Relaxed structures from a DFT study of Ir(CH2CHCHCH2)Cp adsorbed on Ir(111)

They can include metastable forms and reference structures, such as a clean host or a free molecule. Learned potentials proposed many of the starting structures, and made any amorphous part.

A slab (C9H11Ir151), relaxed in rev-vdW-DF2 with the first 100 atoms held:
171
Lattice="13.643 0 0 -6.8215 11.8152 0 0 0 30" pbc="T T F"
Ir 1.364 0.788 6
Ir 4.093 0.788 6
Ir 6.821 0.788 6
Ir 9.55 0.788 6
Ir 12.279 0.788 6
Ir 0 3.151 6
Ir 2.729 3.151 6
Ir 5.457 3.151 6
Ir 8.186 3.151 6
Ir 10.914 3.151 6
Ir -1.364 5.514 6
Ir 1.364 5.514 6
Ir 4.093 5.514 6
Ir 6.822 5.514 6
Ir 9.55 5.514 6
Ir -2.729 7.877 6
Ir 0 7.877 6
Ir 2.729 7.877 6
Ir 5.457 7.877 6
Ir 8.186 7.877 6
Ir -4.093 10.24 6
Ir -1.364 10.24 6
Ir 1.364 10.24 6
Ir 4.093 10.24 6
Ir 6.822 10.24 6
Ir 0 0 8.228
Ir 2.729 0 8.228
Ir 5.457 0 8.228
Ir 8.186 0 8.228
Ir 10.914 0 8.228
Ir -1.364 2.363 8.228
Ir 1.364 2.363 8.228
Ir 4.093 2.363 8.228
Ir 6.822 2.363 8.228
Ir 9.55 2.363 8.228
Ir -2.729 4.726 8.228
Ir 0 4.726 8.228
Ir 2.729 4.726 8.228
Ir 5.457 4.726 8.228
Ir 8.186 4.726 8.228
Ir -4.093 7.089 8.228
Ir -1.364 7.089 8.228
Ir 1.364 7.089 8.228
Ir 4.093 7.089 8.228
Ir 6.821 7.089 8.228
Ir -5.457 9.452 8.228
Ir -2.729 9.452 8.228
Ir 0 9.452 8.228
Ir 2.729 9.452 8.228
Ir 5.457 9.452 8.228
Ir 0 1.575 10.456
Ir 2.729 1.575 10.456
Ir 5.457 1.575 10.456
Ir 8.186 1.575 10.456
Ir 10.914 1.575 10.456
Ir -1.364 3.938 10.456
Ir 1.364 3.938 10.456
Ir 4.093 3.938 10.456
Ir 6.822 3.938 10.456
Ir 9.55 3.938 10.456
Ir -2.729 6.301 10.456
Ir 0 6.301 10.456
Ir 2.729 6.301 10.456
Ir 5.457 6.301 10.456
Ir 8.186 6.301 10.456
Ir -4.093 8.665 10.456
Ir -1.364 8.665 10.456
Ir 1.364 8.665 10.456
Ir 4.093 8.665 10.456
Ir 6.821 8.665 10.456
Ir -5.457 11.027 10.456
Ir -2.729 11.027 10.456
Ir 0 11.027 10.456
Ir 2.729 11.027 10.456
Ir 5.457 11.027 10.456
Ir 1.364 0.788 12.684
Ir 4.093 0.788 12.684
Ir 6.821 0.788 12.684
Ir 9.55 0.788 12.684
Ir 12.279 0.788 12.684
Ir 0 3.151 12.684
Ir 2.729 3.151 12.684
Ir 5.457 3.151 12.684
Ir 8.186 3.151 12.684
Ir 10.914 3.151 12.684
Ir -1.364 5.514 12.684
Ir 1.364 5.514 12.684
Ir 4.093 5.514 12.684
Ir 6.822 5.514 12.684
Ir 9.55 5.514 12.684
Ir -2.729 7.877 12.684
Ir 0 7.877 12.684
Ir 2.729 7.877 12.684
Ir 5.457 7.877 12.684
Ir 8.186 7.877 12.684
Ir -4.093 10.24 12.684
Ir -1.364 10.24 12.684
Ir 1.364 10.24 12.684
Ir 4.093 10.24 12.684
Ir 6.822 10.24 12.684
Ir 8.189 -0.001 14.901
Ir -1.362 2.359 14.9
Ir 1.365 2.362 14.902
Ir 4.095 2.362 14.904
Ir 6.824 2.362 14.905
Ir 9.553 2.362 14.903
Ir -2.723 4.727 14.9
Ir 0.003 4.733 14.916
Ir 2.729 4.726 14.903
Ir 5.459 4.724 14.903
Ir 8.189 4.725 14.903
Ir -4.087 7.087 14.909
Ir -1.354 7.088 14.919
Ir 1.359 7.081 14.922
Ir 4.096 7.089 14.902
Ir 6.823 7.088 14.902
Ir 0.004 9.45 14.9
Ir 2.731 9.45 14.901
Ir -5.457 9.451 14.9
Ir -2.728 9.451 14.903
Ir 5.46 9.451 14.903
Ir -6.819 11.813 14.903
Ir -4.092 11.814 14.901
Ir -1.362 11.814 14.903
Ir 4.095 11.814 14.902
Ir 0.002 1.572 17.089
Ir 2.729 1.574 17.087
Ir 5.459 1.575 17.088
Ir 8.186 1.575 17.087
Ir 10.914 1.571 17.088
Ir -1.371 3.914 17.076
Ir 1.377 3.925 17.085
Ir 4.096 3.937 17.089
Ir 6.822 3.937 17.088
Ir 9.547 3.934 17.089
Ir -2.75 6.296 17.087
Ir 2.746 6.295 17.085
Ir 5.458 6.301 17.089
Ir 8.181 6.3 17.089
Ir -4.097 8.669 17.087
Ir -1.373 8.687 17.082
Ir 1.379 8.683 17.079
Ir 4.096 8.664 17.089
Ir 6.822 8.665 17.088
Ir -5.457 11.025 17.088
Ir -2.73 11.033 17.089
Ir 0.001 11.034 17.087
Ir 2.731 11.029 17.088
Ir 5.458 11.027 17.088
Ir -0.001 6.299 17.172
H 0.707 5.6 19.637
C -0.119 6.311 19.55
H -1.902 4.941 19.835
H 0.921 8.31 19.842
C -1.494 5.949 19.868
C 0.002 7.729 19.901
C -1.301 8.258 20.15
C -2.217 7.138 20.201
H -1.553 9.303 20.307
H -3.288 7.206 20.375
Ir -0.747 6.864 21.797
H 1.754 7.51 22.999
H 0.97 5.145 23.294
C 0.72 7.344 23.307
H -3.034 6.738 23.391
H -1.505 4.723 23.529
C 0.292 5.986 23.458
C -1.965 6.907 23.533
C -1.117 5.742 23.568
H 0.316 8.131 23.948
H -1.738 7.776 24.157

A slab (C9H11Ir151), relaxed in rev-vdW-DF2 with the first 100 atoms held:
171
Lattice="13.643 0 0 -6.8215 11.8152 0 0 0 30" pbc="T T F"
Ir 1.364 0.788 6
Ir 4.093 0.788 6
Ir 6.821 0.788 6
Ir 9.55 0.788 6
Ir 12.279 0.788 6
Ir 0 3.151 6
Ir 2.729 3.151 6
Ir 5.457 3.151 6
Ir 8.186 3.151 6
Ir 10.914 3.151 6
Ir -1.364 5.514 6
Ir 1.364 5.514 6
Ir 4.093 5.514 6
Ir 6.822 5.514 6
Ir 9.55 5.514 6
Ir -2.729 7.877 6
Ir 0 7.877 6
Ir 2.729 7.877 6
Ir 5.457 7.877 6
Ir 8.186 7.877 6
Ir -4.093 10.24 6
Ir -1.364 10.24 6
Ir 1.364 10.24 6
Ir 4.093 10.24 6
Ir 6.822 10.24 6
Ir 0 0 8.228
Ir 2.729 0 8.228
Ir 5.457 0 8.228
Ir 8.186 0 8.228
Ir 10.914 0 8.228
Ir -1.364 2.363 8.228
Ir 1.364 2.363 8.228
Ir 4.093 2.363 8.228
Ir 6.822 2.363 8.228
Ir 9.55 2.363 8.228
Ir -2.729 4.726 8.228
Ir 0 4.726 8.228
Ir 2.729 4.726 8.228
Ir 5.457 4.726 8.228
Ir 8.186 4.726 8.228
Ir -4.093 7.089 8.228
Ir -1.364 7.089 8.228
Ir 1.364 7.089 8.228
Ir 4.093 7.089 8.228
Ir 6.821 7.089 8.228
Ir -5.457 9.452 8.228
Ir -2.729 9.452 8.228
Ir 0 9.452 8.228
Ir 2.729 9.452 8.228
Ir 5.457 9.452 8.228
Ir 0 1.575 10.456
Ir 2.729 1.575 10.456
Ir 5.457 1.575 10.456
Ir 8.186 1.575 10.456
Ir 10.914 1.575 10.456
Ir -1.364 3.938 10.456
Ir 1.364 3.938 10.456
Ir 4.093 3.938 10.456
Ir 6.822 3.938 10.456
Ir 9.55 3.938 10.456
Ir -2.729 6.301 10.456
Ir 0 6.301 10.456
Ir 2.729 6.301 10.456
Ir 5.457 6.301 10.456
Ir 8.186 6.301 10.456
Ir -4.093 8.665 10.456
Ir -1.364 8.665 10.456
Ir 1.364 8.665 10.456
Ir 4.093 8.665 10.456
Ir 6.821 8.665 10.456
Ir -5.457 11.027 10.456
Ir -2.729 11.027 10.456
Ir 0 11.027 10.456
Ir 2.729 11.027 10.456
Ir 5.457 11.027 10.456
Ir 1.364 0.788 12.684
Ir 4.093 0.788 12.684
Ir 6.821 0.788 12.684
Ir 9.55 0.788 12.684
Ir 12.279 0.788 12.684
Ir 0 3.151 12.684
Ir 2.729 3.151 12.684
Ir 5.457 3.151 12.684
Ir 8.186 3.151 12.684
Ir 10.914 3.151 12.684
Ir -1.364 5.514 12.684
Ir 1.364 5.514 12.684
Ir 4.093 5.514 12.684
Ir 6.822 5.514 12.684
Ir 9.55 5.514 12.684
Ir -2.729 7.877 12.684
Ir 0 7.877 12.684
Ir 2.729 7.877 12.684
Ir 5.457 7.877 12.684
Ir 8.186 7.877 12.684
Ir -4.093 10.24 12.684
Ir -1.364 10.24 12.684
Ir 1.364 10.24 12.684
Ir 4.093 10.24 12.684
Ir 6.822 10.24 12.684
Ir 2.735 0 14.905
Ir 10.913 -0.001 14.904
Ir -1.362 2.362 14.901
Ir 1.367 2.361 14.903
Ir 4.095 2.359 14.904
Ir 6.825 2.357 14.9
Ir 9.551 2.358 14.904
Ir -2.725 4.724 14.901
Ir 0.002 4.724 14.905
Ir 2.731 4.724 14.903
Ir 5.459 4.724 14.902
Ir 8.188 4.724 14.902
Ir -4.09 7.088 14.903
Ir -1.36 7.088 14.904
Ir 1.364 7.089 14.905
Ir 4.095 7.088 14.904
Ir 6.824 7.087 14.905
Ir -5.454 9.451 14.903
Ir -2.721 9.453 14.901
Ir 0.003 9.463 14.923
Ir 2.726 9.453 14.901
Ir 5.459 9.451 14.903
Ir -6.819 11.814 14.903
Ir -1.35 11.807 14.925
Ir 1.359 11.808 14.918
Ir 0 1.575 17.089
Ir 2.727 1.576 17.089
Ir 5.453 1.595 17.08
Ir 8.187 1.585 17.085
Ir 10.92 1.576 17.085
Ir -1.364 3.936 17.088
Ir 1.364 3.937 17.089
Ir 4.092 3.939 17.09
Ir 6.822 3.94 17.09
Ir 9.552 3.941 17.089
Ir -2.731 6.296 17.09
Ir 0.001 6.298 17.09
Ir 2.729 6.298 17.089
Ir 5.459 6.3 17.088
Ir 8.186 6.3 17.088
Ir -1.378 8.645 17.082
Ir 1.379 8.649 17.083
Ir -4.093 8.663 17.089
Ir 4.096 8.662 17.089
Ir 6.822 8.663 17.088
Ir -5.46 11.027 17.09
Ir -2.749 11.021 17.082
Ir 2.744 11.021 17.085
Ir 5.459 11.026 17.09
Ir -0.002 11.032 17.235
C -0.112 10.867 19.306
H -0.232 9.814 19.609
H 1.113 10.95 19.65
H 5.35 0.793 19.721
H 10.418 0.8 19.794
H 8.666 2.837 19.82
C -0.919 11.768 20.149
C 9.823 1.103 20.657
C 8.882 2.181 20.662
Ir 7.82 0.21 21.081
H 0.014 9.509 21.507
C -1.013 11.457 21.541
C 9.83 0.469 21.943
C 8.252 2.193 21.944
C -0.108 10.455 22.04
H 5.218 0.281 22.2
H 3.646 11.461 22.249
H 7.471 2.877 22.265
C 8.831 1.133 22.741
H -0.012 10.367 23.124
H 8.576 0.899 23.771

A slab (C9H11Ir151), relaxed in rev-vdW-DF2 with the first 100 atoms held:
171
Lattice="13.643 0 0 -6.8215 11.8152 0 0 0 30" pbc="T T F"
Ir 1.364 0.788 6
Ir 4.093 0.788 6
Ir 6.821 0.788 6
Ir 9.55 0.788 6
Ir 12.279 0.788 6
Ir 0 3.151 6
Ir 2.729 3.151 6
Ir 5.457 3.151 6
Ir 8.186 3.151 6
Ir 10.914 3.151 6
Ir -1.364 5.514 6
Ir 1.364 5.514 6
Ir 4.093 5.514 6
Ir 6.822 5.514 6
Ir 9.55 5.514 6
Ir -2.729 7.877 6
Ir 0 7.877 6
Ir 2.729 7.877 6
Ir 5.457 7.877 6
Ir 8.186 7.877 6
Ir -4.093 10.24 6
Ir -1.364 10.24 6
Ir 1.364 10.24 6
Ir 4.093 10.24 6
Ir 6.822 10.24 6
Ir 0 0 8.228
Ir 2.729 0 8.228
Ir 5.457 0 8.228
Ir 8.186 0 8.228
Ir 10.914 0 8.228
Ir -1.364 2.363 8.228
Ir 1.364 2.363 8.228
Ir 4.093 2.363 8.228
Ir 6.822 2.363 8.228
Ir 9.55 2.363 8.228
Ir -2.729 4.726 8.228
Ir 0 4.726 8.228
Ir 2.729 4.726 8.228
Ir 5.457 4.726 8.228
Ir 8.186 4.726 8.228
Ir -4.093 7.089 8.228
Ir -1.364 7.089 8.228
Ir 1.364 7.089 8.228
Ir 4.093 7.089 8.228
Ir 6.821 7.089 8.228
Ir -5.457 9.452 8.228
Ir -2.729 9.452 8.228
Ir 0 9.452 8.228
Ir 2.729 9.452 8.228
Ir 5.457 9.452 8.228
Ir 0 1.575 10.456
Ir 2.729 1.575 10.456
Ir 5.457 1.575 10.456
Ir 8.186 1.575 10.456
Ir 10.914 1.575 10.456
Ir -1.364 3.938 10.456
Ir 1.364 3.938 10.456
Ir 4.093 3.938 10.456
Ir 6.822 3.938 10.456
Ir 9.55 3.938 10.456
Ir -2.729 6.301 10.456
Ir 0 6.301 10.456
Ir 2.729 6.301 10.456
Ir 5.457 6.301 10.456
Ir 8.186 6.301 10.456
Ir -4.093 8.665 10.456
Ir -1.364 8.665 10.456
Ir 1.364 8.665 10.456
Ir 4.093 8.665 10.456
Ir 6.821 8.665 10.456
Ir -5.457 11.027 10.456
Ir -2.729 11.027 10.456
Ir 0 11.027 10.456
Ir 2.729 11.027 10.456
Ir 5.457 11.027 10.456
Ir 1.364 0.788 12.684
Ir 4.093 0.788 12.684
Ir 6.821 0.788 12.684
Ir 9.55 0.788 12.684
Ir 12.279 0.788 12.684
Ir 0 3.151 12.684
Ir 2.729 3.151 12.684
Ir 5.457 3.151 12.684
Ir 8.186 3.151 12.684
Ir 10.914 3.151 12.684
Ir -1.364 5.514 12.684
Ir 1.364 5.514 12.684
Ir 4.093 5.514 12.684
Ir 6.822 5.514 12.684
Ir 9.55 5.514 12.684
Ir -2.729 7.877 12.684
Ir 0 7.877 12.684
Ir 2.729 7.877 12.684
Ir 5.457 7.877 12.684
Ir 8.186 7.877 12.684
Ir -4.093 10.24 12.684
Ir -1.364 10.24 12.684
Ir 1.364 10.24 12.684
Ir 4.093 10.24 12.684
Ir 6.822 10.24 12.684
Ir 2.73 0.001 14.899
Ir 5.46 0.001 14.899
Ir 1.369 2.364 14.899
Ir 4.095 2.364 14.902
Ir 6.821 2.364 14.898
Ir 9.554 2.355 14.903
Ir 12.28 2.356 14.901
Ir -2.727 4.723 14.902
Ir 0.002 4.723 14.9
Ir 2.732 4.729 14.903
Ir 5.456 4.729 14.903
Ir 8.188 4.723 14.899
Ir -4.091 7.087 14.901
Ir -1.362 7.087 14.901
Ir 1.37 7.087 14.899
Ir 4.095 7.103 14.914
Ir 6.82 7.088 14.9
Ir -5.458 9.453 14.902
Ir -2.726 9.451 14.899
Ir 0.005 9.453 14.901
Ir 2.738 9.453 14.918
Ir 5.452 9.455 14.918
Ir 1.369 11.812 14.917
Ir 4.095 11.799 14.93
Ir 6.819 11.813 14.918
Ir 0.012 1.594 17.085
Ir 2.733 1.578 17.087
Ir 5.455 1.579 17.087
Ir 8.177 1.594 17.081
Ir 10.915 1.601 17.081
Ir -1.364 3.939 17.089
Ir 1.367 3.944 17.089
Ir 4.094 3.938 17.086
Ir 6.819 3.943 17.088
Ir 9.55 3.938 17.088
Ir -2.728 6.299 17.085
Ir -0.004 6.294 17.087
Ir 2.724 6.298 17.088
Ir 5.462 6.3 17.085
Ir 8.192 6.295 17.086
Ir 1.333 8.633 17.073
Ir 6.853 8.634 17.073
Ir -4.086 8.664 17.086
Ir -1.369 8.664 17.087
Ir -5.436 11.03 17.083
Ir -2.728 11.028 17.086
Ir -0.02 11.031 17.082
Ir 4.094 8.687 17.182
Ir 2.675 11.028 17.151
Ir 5.511 11.031 17.154
C 4.092 9.581 19.18
C 2.907 10.501 19.333
C 5.279 10.499 19.333
H 1.932 10.097 19.617
H 6.252 10.091 19.62
H 4.091 8.618 19.725
C 3.383 11.779 19.903
C 4.805 11.776 19.907
H 9.569 0.832 20.066
H 12.264 0.827 20.072
Ir 4.084 10.568 21.548
H 1.66 10.82 22.843
H 6.491 10.776 22.884
C 2.721 10.825 23.11
C 5.426 10.801 23.133
H 2.798 8.595 23.243
H 5.306 8.573 23.263
C 3.352 9.534 23.306
C 4.769 9.522 23.318
H 2.998 11.669 23.751
H 5.154 11.65 23.769

A slab (C9H11Ir151), relaxed in rev-vdW-DF2 with the first 100 atoms held:
171
Lattice="13.643 0 0 -6.8215 11.8152 0 0 0 30" pbc="T T F"
Ir 1.364 0.788 6
Ir 4.093 0.788 6
Ir 6.821 0.788 6
Ir 9.55 0.788 6
Ir 12.279 0.788 6
Ir 0 3.151 6
Ir 2.729 3.151 6
Ir 5.457 3.151 6
Ir 8.186 3.151 6
Ir 10.914 3.151 6
Ir -1.364 5.514 6
Ir 1.364 5.514 6
Ir 4.093 5.514 6
Ir 6.822 5.514 6
Ir 9.55 5.514 6
Ir -2.729 7.877 6
Ir 0 7.877 6
Ir 2.729 7.877 6
Ir 5.457 7.877 6
Ir 8.186 7.877 6
Ir -4.093 10.24 6
Ir -1.364 10.24 6
Ir 1.364 10.24 6
Ir 4.093 10.24 6
Ir 6.822 10.24 6
Ir 0 0 8.228
Ir 2.729 0 8.228
Ir 5.457 0 8.228
Ir 8.186 0 8.228
Ir 10.914 0 8.228
Ir -1.364 2.363 8.228
Ir 1.364 2.363 8.228
Ir 4.093 2.363 8.228
Ir 6.822 2.363 8.228
Ir 9.55 2.363 8.228
Ir -2.729 4.726 8.228
Ir 0 4.726 8.228
Ir 2.729 4.726 8.228
Ir 5.457 4.726 8.228
Ir 8.186 4.726 8.228
Ir -4.093 7.089 8.228
Ir -1.364 7.089 8.228
Ir 1.364 7.089 8.228
Ir 4.093 7.089 8.228
Ir 6.821 7.089 8.228
Ir -5.457 9.452 8.228
Ir -2.729 9.452 8.228
Ir 0 9.452 8.228
Ir 2.729 9.452 8.228
Ir 5.457 9.452 8.228
Ir 0 1.575 10.456
Ir 2.729 1.575 10.456
Ir 5.457 1.575 10.456
Ir 8.186 1.575 10.456
Ir 10.914 1.575 10.456
Ir -1.364 3.938 10.456
Ir 1.364 3.938 10.456
Ir 4.093 3.938 10.456
Ir 6.822 3.938 10.456
Ir 9.55 3.938 10.456
Ir -2.729 6.301 10.456
Ir 0 6.301 10.456
Ir 2.729 6.301 10.456
Ir 5.457 6.301 10.456
Ir 8.186 6.301 10.456
Ir -4.093 8.665 10.456
Ir -1.364 8.665 10.456
Ir 1.364 8.665 10.456
Ir 4.093 8.665 10.456
Ir 6.821 8.665 10.456
Ir -5.457 11.027 10.456
Ir -2.729 11.027 10.456
Ir 0 11.027 10.456
Ir 2.729 11.027 10.456
Ir 5.457 11.027 10.456
Ir 1.364 0.788 12.684
Ir 4.093 0.788 12.684
Ir 6.821 0.788 12.684
Ir 9.55 0.788 12.684
Ir 12.279 0.788 12.684
Ir 0 3.151 12.684
Ir 2.729 3.151 12.684
Ir 5.457 3.151 12.684
Ir 8.186 3.151 12.684
Ir 10.914 3.151 12.684
Ir -1.364 5.514 12.684
Ir 1.364 5.514 12.684
Ir 4.093 5.514 12.684
Ir 6.822 5.514 12.684
Ir 9.55 5.514 12.684
Ir -2.729 7.877 12.684
Ir 0 7.877 12.684
Ir 2.729 7.877 12.684
Ir 5.457 7.877 12.684
Ir 8.186 7.877 12.684
Ir -4.093 10.24 12.684
Ir -1.364 10.24 12.684
Ir 1.364 10.24 12.684
Ir 4.093 10.24 12.684
Ir 6.822 10.24 12.684
Ir 2.733 0.001 14.905
Ir 5.457 0 14.904
Ir -1.361 2.362 14.903
Ir 1.372 2.362 14.901
Ir 4.096 2.374 14.922
Ir 6.819 2.365 14.903
Ir 9.552 2.362 14.902
Ir -2.726 4.725 14.903
Ir 0.005 4.726 14.903
Ir 2.743 4.717 14.919
Ir 5.45 4.718 14.92
Ir 8.185 4.727 14.903
Ir -4.091 7.087 14.905
Ir -1.361 7.087 14.903
Ir 1.368 7.084 14.906
Ir 4.096 7.082 14.902
Ir 6.824 7.086 14.904
Ir 2.731 9.449 14.9
Ir 5.461 9.45 14.901
Ir -5.454 9.451 14.902
Ir -2.727 9.451 14.905
Ir 0.001 9.45 14.9
Ir -6.818 11.814 14.903
Ir 1.366 11.814 14.902
Ir 4.095 11.814 14.905
Ir -0.001 1.574 17.089
Ir 2.718 1.558 17.085
Ir 5.47 1.561 17.082
Ir 8.189 1.573 17.087
Ir 10.915 1.574 17.088
Ir -1.367 3.938 17.09
Ir 1.347 3.937 17.078
Ir 6.839 3.934 17.083
Ir 9.552 3.938 17.088
Ir -2.727 6.301 17.089
Ir -0.003 6.302 17.091
Ir 2.726 6.309 17.085
Ir 5.466 6.315 17.086
Ir 8.189 6.301 17.091
Ir -4.093 8.664 17.088
Ir -1.363 8.663 17.089
Ir 1.364 8.667 17.088
Ir 4.094 8.669 17.083
Ir 6.824 8.666 17.091
Ir -5.458 11.024 17.09
Ir -2.727 11.025 17.09
Ir 0.002 11.023 17.089
Ir 2.73 11.026 17.088
Ir 5.458 11.026 17.087
Ir 4.087 3.945 17.244
C 4.145 3.759 19.313
H 4.935 3.055 19.621
H 1.936 3.648 19.717
H 4.781 4.807 19.666
H 2.128 7.521 19.823
H 4.8 7.804 19.77
C 2.94 3.618 20.15
C 4.22 7.492 20.64
C 2.799 7.331 20.66
Ir 3.821 5.339 21.082
H 5.317 3.092 21.525
C 3.132 3.366 21.544
C 2.443 6.828 21.949
C 4.758 7.146 21.924
C 4.469 3.535 22.051
H 2.265 3.251 22.198
H 5.8 7.204 22.221
H 1.439 6.577 22.281
C 3.651 6.707 22.735
H 4.589 3.567 23.136
H 3.708 6.371 23.768
